Relaxed structures: I-42m Cu2HgGeS4(103) on I-42d CuInS2(103)

1 cell of Cu2HgGeS4(103) on 1 of CuInS2(103), with [010] along [010]; the film is strained by +1.9% and +0.1% in the plane and −0.7% along its normal. The learned potential PET-MAD placed the film on the substrate, for up to three pairs of terminations. DFT then relaxed up to 6 Å on each side of the interface, with the rest of the substrate held and the rest of the film rigid, and the same atoms of each slab alone.

The interface (32 Cu, 8 Ge, 8 Hg, 16 In and 64 S atoms), relaxed in r2SCAN+rVV10:
128
Lattice="5.4971 0 0 -2.7485 9.9401 0 0 0 61.44" pbc="T T F"
S 1.48 9.697 6.904
Cu 2.813 1.105 7.689
S 1.555 6.146 7.678
Cu 0.409 8.055 8.025
In 0.388 4.387 8.706
S 1.416 2.138 8.906
In 5.398 0.118 9.002
S -1.375 8.059 9.408
Cu 2.554 6.288 9.714
S 3.955 4.421 10.246
Cu 2.846 2.458 10.71
S 4.157 0.634 11.13
In -0.02 8.569 11.413
S 1.538 6.65 11.78
In 0 4.74 12.196
S 1.374 2.693 12.491
Cu 0 0.91 12.963
S -1.534 8.935 13.347
Cu 2.748 7.02 13.731
S -1.374 5.238 14.204
In 2.748 3.19 14.498
S 4.282 1.275 14.882
In 0 9.3 15.266
S 1.374 7.253 15.561
Cu 0 5.47 16.033
S 1.215 3.555 16.417
Cu 0 1.64 16.801
S -1.374 9.798 17.274
In 2.748 7.75 17.568
S -1.215 5.835 17.952
In 2.748 3.92 18.336
S 4.123 1.873 18.63
Cu 2.748 0.09 19.103
S 1.215 8.115 19.487
Cu 0 6.2 19.871
S 1.374 4.418 20.344
In 0 2.37 20.638
S 1.534 0.455 21.022
In 2.749 8.48 21.406
S -1.374 6.433 21.7
Cu 2.748 4.65 22.173
S 3.963 2.735 22.557
Cu 2.748 0.82 22.941
S 1.374 8.978 23.413
In 0 6.93 23.708
S 1.534 5.015 24.092
In 0 3.1 24.476
S 1.374 1.053 24.77
Cu 2.748 9.21 25.243
S -1.543 7.289 25.621
Cu 2.729 5.383 26.022
S 4.105 3.594 26.465
In 2.746 1.534 26.782
S 1.546 9.569 27.171
In -0.001 7.67 27.523
S 1.361 5.615 27.859
Cu 0.023 3.796 28.255
S 1.183 1.874 28.675
Cu 2.697 9.912 29.153
S -1.341 8.159 29.553
In 2.759 6.152 29.833
S 4.178 4.138 30.092
In 2.741 2.107 30.593
S 4.192 0.218 31.037
Cu 0.001 8.436 31.411
S 1.347 6.612 31.877
Hg -0.053 4.345 32.334
S 1.452 2.435 32.66
Cu -0.036 0.692 32.866
S -1.501 8.747 33.124
Ge 2.762 6.953 33.661
S 3.917 5.085 34.199
Cu 2.729 3.121 34.423
S 4.22 1.413 34.69
Hg 0.003 9.323 35.129
S 1.465 7.224 35.478
Cu -0.021 5.511 35.838
S 1.176 3.561 36.062
Ge -0.049 1.731 36.553
S -1.571 9.849 37.084
Cu 2.714 7.898 37.293
S -1.29 6.183 37.629
Hg 2.73 4.117 38.017
S 4.201 2.038 38.404
Cu 2.72 0.312 38.742
S 1.181 8.305 38.953
Ge -0.037 6.472 39.478
S 1.177 4.637 40.003
Cu -0.035 2.686 40.211
S 1.458 0.971 40.548
Hg 2.73 8.845 40.936
S -1.296 6.766 41.322
Cu 2.72 5.039 41.661
S 3.929 3.092 41.872
Ge 2.711 1.26 42.397
S 1.177 9.365 42.922
Cu -0.035 7.414 43.13
S 1.458 5.699 43.466
Hg -0.018 3.633 43.855
S 1.452 1.554 44.241
Cu 2.72 9.767 44.58
S -1.568 7.82 44.791
Ge 2.711 5.987 45.315
S 3.926 4.152 45.84
Cu 2.714 2.201 46.049
S 4.207 0.486 46.385
Hg -0.018 8.361 46.773
S 1.452 6.282 47.16
Cu -0.029 4.555 47.499
S 1.181 2.608 47.709
Ge -0.037 0.775 48.234
S -1.571 8.88 48.759
Cu 2.714 6.929 48.968
S -1.277 5.254 49.276
Hg 2.753 3.197 49.664
S 4.169 1.078 50.056
Cu -0.033 9.264 50.427
S 1.232 7.369 50.669
Ge -0.022 5.573 51.128
S 1.132 3.678 51.614
Cu -0.137 1.76 51.899
S 1.365 0.015 52.182
Cu 3.034 3.893 52.708
Hg 2.747 7.658 52.904
S -1.216 5.73 53.012
Ge 3.106 0.284 53.466
S 4.027 2.201 53.733
S 1.106 8.55 54.553

The strained slab of I-42m Cu2HgGeS4(103) alone (16 Cu, 8 Ge, 8 Hg and 32 S atoms), relaxed in r2SCAN+rVV10:
64
Lattice="5.4971 0 0 -2.7485 9.9401 0 0 0 35.84" pbc="T T F"
S 1.513 6.595 6.523
S 1.658 2.54 6.983
Cu -0.039 7.919 7.101
Hg 0.179 4.345 7.456
S -1.719 8.922 7.911
Cu 0.39 1.18 8.107
Ge 2.671 6.971 8.37
S 3.86 5.106 8.946
Cu 2.559 3.099 8.992
S 4.164 1.47 9.487
Hg 0.005 9.285 9.884
S 1.451 7.212 10.269
Cu -0.056 5.497 10.585
S 1.191 3.562 10.812
Ge -0.052 1.75 11.328
S -1.574 9.859 11.851
Cu 2.711 7.907 12.059
S -1.293 6.192 12.396
Hg 2.727 4.127 12.784
S 4.198 2.048 13.17
Cu 2.716 0.321 13.509
S 1.178 8.314 13.72
Ge -0.04 6.481 14.245
S 1.174 4.646 14.77
Cu -0.038 2.695 14.978
S 1.455 0.98 15.314
Hg 2.727 8.854 15.703
S -1.299 6.776 16.089
Cu 2.716 5.049 16.428
S 3.926 3.102 16.639
Ge 2.708 1.269 17.163
S 1.174 9.374 17.689
Cu -0.038 7.423 17.897
S 1.455 5.708 18.233
Hg -0.022 3.642 18.621
S 1.449 1.563 19.008
Cu 2.716 9.777 19.346
S -1.571 7.83 19.557
Ge 2.708 5.997 20.082
S 3.923 4.162 20.607
Cu 2.711 2.211 20.816
S 4.204 0.496 21.152
Hg -0.022 8.37 21.54
S 1.449 6.291 21.927
Cu -0.032 4.565 22.265
S 1.178 2.617 22.476
Ge -0.04 0.785 23.001
S -1.574 8.89 23.526
Cu 2.711 6.939 23.734
S -1.28 5.263 24.042
Hg 2.75 3.206 24.43
S 4.165 1.088 24.823
Cu -0.036 9.273 25.194
S 1.229 7.378 25.436
Ge -0.025 5.582 25.895
S 1.129 3.688 26.381
Cu -0.14 1.769 26.666
S 1.362 0.025 26.949
Cu 3.031 3.903 27.475
Hg 2.744 7.667 27.671
S -1.219 5.739 27.779
Ge 3.102 0.294 28.233
S 4.024 2.211 28.5
S 1.103 8.559 29.32

The interface (32 Cu, 8 Ge, 8 Hg, 16 In and 64 S atoms), relaxed in r2SCAN+rVV10:
128
Lattice="5.4971 0 0 -2.7485 9.9401 0 0 0 60.48" pbc="T T F"
S 1.615 1.602 6.577
S -1.238 7.577 7.391
In -2.329 9.812 7.527
S 4.051 3.594 8.279
In 3.095 5.795 8.507
Cu 2.523 1.773 8.603
S 1.226 9.82 9.081
Cu -0.121 7.92 9.373
S 1.232 6.123 10.033
In -0.005 3.933 10.233
S 1.545 2.067 10.67
In -0.043 0.182 11.043
S -1.378 8.098 11.32
Cu 2.752 6.288 11.77
S 3.963 4.375 12.191
Cu 2.748 2.46 12.574
S 4.123 0.678 13.047
In 0 8.57 13.342
S 1.534 6.655 13.725
In 0 4.74 14.109
S 1.374 2.693 14.404
Cu 0 0.91 14.877
S -1.534 8.935 15.26
Cu 2.748 7.02 15.644
S -1.374 5.238 16.117
In 2.748 3.19 16.412
S 4.282 1.275 16.795
In 0 9.3 17.179
S 1.374 7.253 17.474
Cu 0 5.47 17.947
S 1.215 3.555 18.33
Cu 0 1.64 18.714
S -1.374 9.798 19.187
In 2.748 7.75 19.482
S -1.215 5.835 19.865
In 2.748 3.92 20.249
S 4.123 1.873 20.544
Cu 2.748 0.09 21.016
S 1.215 8.115 21.4
Cu 0 6.2 21.784
S 1.374 4.418 22.257
In 0 2.37 22.551
S 1.534 0.455 22.935
In 2.749 8.48 23.319
S -1.374 6.433 23.614
Cu 2.748 4.65 24.086
S 3.963 2.735 24.47
Cu 2.748 0.82 24.854
S 1.374 8.978 25.327
In 0.009 6.925 25.606
S 1.536 5.014 26.02
In 0.002 3.086 26.384
S 1.38 1.051 26.677
Cu 2.743 9.222 27.165
S -1.543 7.288 27.516
Cu 2.735 5.376 27.951
S 4.144 3.616 28.383
In 2.696 1.613 28.726
S 1.486 9.603 29.057
In 0.003 7.663 29.401
S 1.421 5.624 29.821
Cu -0.01 3.828 30.258
S 1.263 1.968 30.645
Cu -0.004 0.112 30.933
S -1.618 8.06 31.295
Ge 2.749 6.075 31.638
S 4.051 4.304 32.001
Cu 2.707 2.469 32.331
S 4.165 0.734 32.701
Hg 0.155 8.579 33.288
S 1.459 6.407 33.461
Cu -0.074 4.709 33.774
S 1.204 2.83 34.063
Ge -0.034 1.016 34.53
S -1.604 9.088 35.065
Cu 2.692 7.134 35.262
S -1.292 5.439 35.59
Hg 2.764 3.369 36.028
S 4.196 1.278 36.381
Cu -0.051 9.515 36.71
S 1.17 7.575 36.921
Ge -0.048 5.742 37.446
S 1.166 3.907 37.971
Cu -0.046 1.956 38.179
S 1.447 0.241 38.515
Hg 2.719 8.116 38.904
S -1.307 6.036 39.29
Cu 2.708 4.31 39.629
S 3.918 2.363 39.84
Ge 2.7 0.53 40.364
S 1.166 8.635 40.889
Cu -0.046 6.684 41.098
S 1.447 4.969 41.434
Hg -0.03 2.903 41.822
S 1.441 0.824 42.209
Cu 2.708 9.038 42.547
S -1.579 7.091 42.758
Ge 2.7 5.258 43.283
S 3.914 3.423 43.808
Cu 2.703 1.472 44.017
S 1.447 9.697 44.353
Hg -0.03 7.631 44.741
S 1.441 5.552 45.128
Cu -0.04 3.826 45.466
S 1.169 1.878 45.677
Ge 5.449 0.046 46.202
S -1.583 8.151 46.727
Cu 2.702 6.2 46.935
S 4.196 4.485 47.272
Hg 2.719 2.419 47.66
S 4.19 0.34 48.046
Cu -0.04 8.553 48.385
S 1.169 6.606 48.596
Ge -0.057 4.778 49.116
S 1.178 2.959 49.632
Cu -0.076 1.033 49.863
S -1.301 9.274 50.165
Hg 2.769 7.203 50.533
S -1.351 5.064 50.945
Cu 2.546 3.428 51.445
S 3.867 1.427 51.52
Ge -0.084 9.499 52.073
Cu 0.367 5.328 52.338
S 1.029 7.547 52.498
Hg 0.178 2.201 53.013
Cu 2.703 8.56 53.321
S 1.666 4.005 53.462
S -1.242 9.874 53.921

The strained slab of I-42m Cu2HgGeS4(103) alone (16 Cu, 8 Ge, 8 Hg and 32 S atoms), relaxed in r2SCAN+rVV10:
64
Lattice="5.4971 0 0 -2.7485 9.9401 0 0 0 35.84" pbc="T T F"
S -1.665 7.922 6.542
S 3.996 4.318 7.344
Ge 3.091 6.248 7.629
S 4.264 0.811 8.04
Hg -0.003 8.821 8.164
Cu 2.998 2.629 8.365
S 1.33 6.495 8.887
Cu -0.169 4.753 9.153
S 1.109 2.853 9.466
Ge -0.054 0.96 9.936
S -1.544 9.099 10.378
Cu 2.673 7.205 10.611
S -1.346 5.456 11.02
Hg 2.75 3.333 11.419
S 4.193 1.261 11.79
Cu -0.075 9.5 12.085
S 1.169 7.586 12.312
Ge -0.049 5.753 12.837
S 1.166 3.918 13.362
Cu -0.046 1.967 13.57
S 1.447 0.252 13.907
Hg 2.719 8.126 14.295
S -1.308 6.048 14.681
Cu 2.708 4.321 15.02
S 3.918 2.374 15.231
Ge 2.7 0.541 15.756
S 1.166 8.646 16.281
Cu -0.046 6.695 16.489
S 1.447 4.98 16.825
Hg -0.03 2.914 17.214
S 1.441 0.835 17.6
Cu 2.708 9.049 17.939
S -1.579 7.102 18.15
Ge 2.7 5.269 18.674
S 3.914 3.434 19.199
Cu 2.702 1.483 19.408
S 1.447 9.708 19.744
Hg -0.03 7.642 20.132
S 1.441 5.563 20.519
Cu -0.04 3.837 20.857
S 1.169 1.889 21.068
Ge 5.448 0.057 21.593
S -1.583 8.162 22.118
Cu 2.702 6.211 22.327
S 4.196 4.496 22.663
Hg 2.719 2.43 23.051
S 4.189 0.351 23.438
Cu -0.04 8.564 23.776
S 1.169 6.617 23.987
Ge -0.057 4.789 24.508
S 1.178 2.97 25.023
Cu -0.076 1.044 25.255
S -1.302 9.285 25.557
Hg 2.769 7.214 25.924
S -1.351 5.075 26.336
Cu 2.546 3.439 26.836
S 3.867 1.438 26.912
Ge -0.084 9.51 27.464
Cu 0.367 5.339 27.729
S 1.029 7.558 27.889
Hg 0.178 2.212 28.404
Cu 2.703 8.571 28.712
S 1.666 4.016 28.853
S -1.242 9.885 29.313

The interface (32 Cu, 8 Ge, 8 Hg, 16 In and 64 S atoms), relaxed in r2SCAN+rVV10:
128
Lattice="5.4971 0 0 -2.7485 9.9401 0 0 0 60.48" pbc="T T F"
S 1.48 9.697 6.537
Cu 2.813 1.105 7.322
S 1.555 6.146 7.311
Cu 0.409 8.055 7.658
In 0.388 4.387 8.339
S 1.416 2.138 8.539
In 5.398 0.118 8.635
S -1.375 8.059 9.041
Cu 2.554 6.288 9.347
S 3.955 4.421 9.879
Cu 2.846 2.458 10.343
S 4.157 0.634 10.763
In -0.02 8.569 11.046
S 1.538 6.65 11.413
In 0 4.74 11.829
S 1.374 2.693 12.123
Cu 0 0.91 12.596
S -1.534 8.935 12.98
Cu 2.748 7.02 13.364
S -1.374 5.238 13.837
In 2.748 3.19 14.131
S 4.282 1.275 14.515
In 0 9.3 14.899
S 1.374 7.253 15.193
Cu 0 5.47 15.666
S 1.215 3.555 16.05
Cu 0 1.64 16.434
S -1.374 9.798 16.907
In 2.748 7.75 17.201
S -1.215 5.835 17.585
In 2.748 3.92 17.969
S 4.123 1.873 18.263
Cu 2.748 0.09 18.736
S 1.215 8.115 19.12
Cu 0 6.2 19.504
S 1.374 4.418 19.976
In 0 2.37 20.271
S 1.534 0.455 20.655
In 2.749 8.48 21.039
S -1.374 6.433 21.333
Cu 2.748 4.65 21.806
S 3.963 2.735 22.19
Cu 2.748 0.82 22.573
S 1.374 8.978 23.046
In 0 6.93 23.341
S 1.534 5.015 23.725
In 0 3.1 24.109
S 1.374 1.053 24.403
Cu 2.748 9.21 24.876
S -1.537 7.293 25.256
Cu 2.754 5.381 25.63
S 4.118 3.596 26.125
In 2.756 1.531 26.407
S 1.528 9.558 26.784
In -0.047 7.681 27.208
S 1.347 5.6 27.434
Cu -0.004 3.82 27.953
S 1.21 1.911 28.312
Cu 2.732 9.927 28.729
S -1.378 8.161 29.22
In 2.702 6.2 29.397
S 4.2 4.144 29.832
In 2.726 1.964 30.27
S 4.23 0.161 30.598
S 1.089 6.507 31.295
Ge -0.001 4.604 31.699
S 1.209 2.759 32.179
Cu -0.055 0.815 32.385
S -1.227 9.14 32.684
Hg 2.847 7.184 33.221
S -1.317 4.925 33.479
Cu 2.716 3.197 33.868
S 3.952 1.285 34.104
Ge -0.061 9.413 34.555
S 1.148 7.559 35.093
Cu -0.072 5.619 35.285
S 1.438 3.913 35.64
Hg 0.014 1.817 36.069
S -1.298 9.679 36.426
Cu 2.689 7.981 36.743
S -1.579 6.046 36.959
Ge 2.7 4.214 37.484
S 3.914 2.379 38.009
Cu 2.702 0.428 38.218
S 1.447 8.653 38.554
Hg -0.03 6.587 38.942
S 1.44 4.508 39.328
Cu -0.041 2.781 39.667
S 1.169 0.834 39.878
Ge 2.7 8.942 40.403
S -1.583 7.107 40.928
Cu 2.702 5.155 41.136
S 4.195 3.441 41.472
Hg 2.718 1.375 41.861
S 1.441 9.236 42.247
Cu -0.041 7.509 42.586
S 1.169 5.562 42.797
Ge -0.049 3.729 43.322
S 1.165 1.894 43.847
Cu 2.702 9.883 44.055
S -1.302 8.168 44.391
Hg 2.718 6.103 44.78
S 4.189 4.024 45.166
Cu 2.708 2.297 45.505
S 3.918 0.35 45.715
Ge -0.049 8.457 46.24
S 1.165 6.622 46.765
Cu -0.047 4.671 46.974
S 1.447 2.956 47.31
Hg -0.03 0.89 47.698
S -1.308 8.751 48.085
Cu 2.708 7.025 48.423
S 3.918 5.078 48.634
Ge 2.691 3.249 49.155
S 3.926 1.43 49.67
Cu -0.077 9.444 49.902
S 1.447 7.745 50.204
Hg 0.02 5.674 50.571
S 1.397 3.536 50.983
Cu -0.203 1.899 51.484
S -1.63 9.838 51.559
Ge 2.664 7.97 52.111
Cu 3.115 3.799 52.376
S 3.777 6.018 52.536
Hg 2.926 0.672 53.051
Cu -0.046 7.031 53.359
S 4.414 2.477 53.5
S 1.506 8.345 53.96
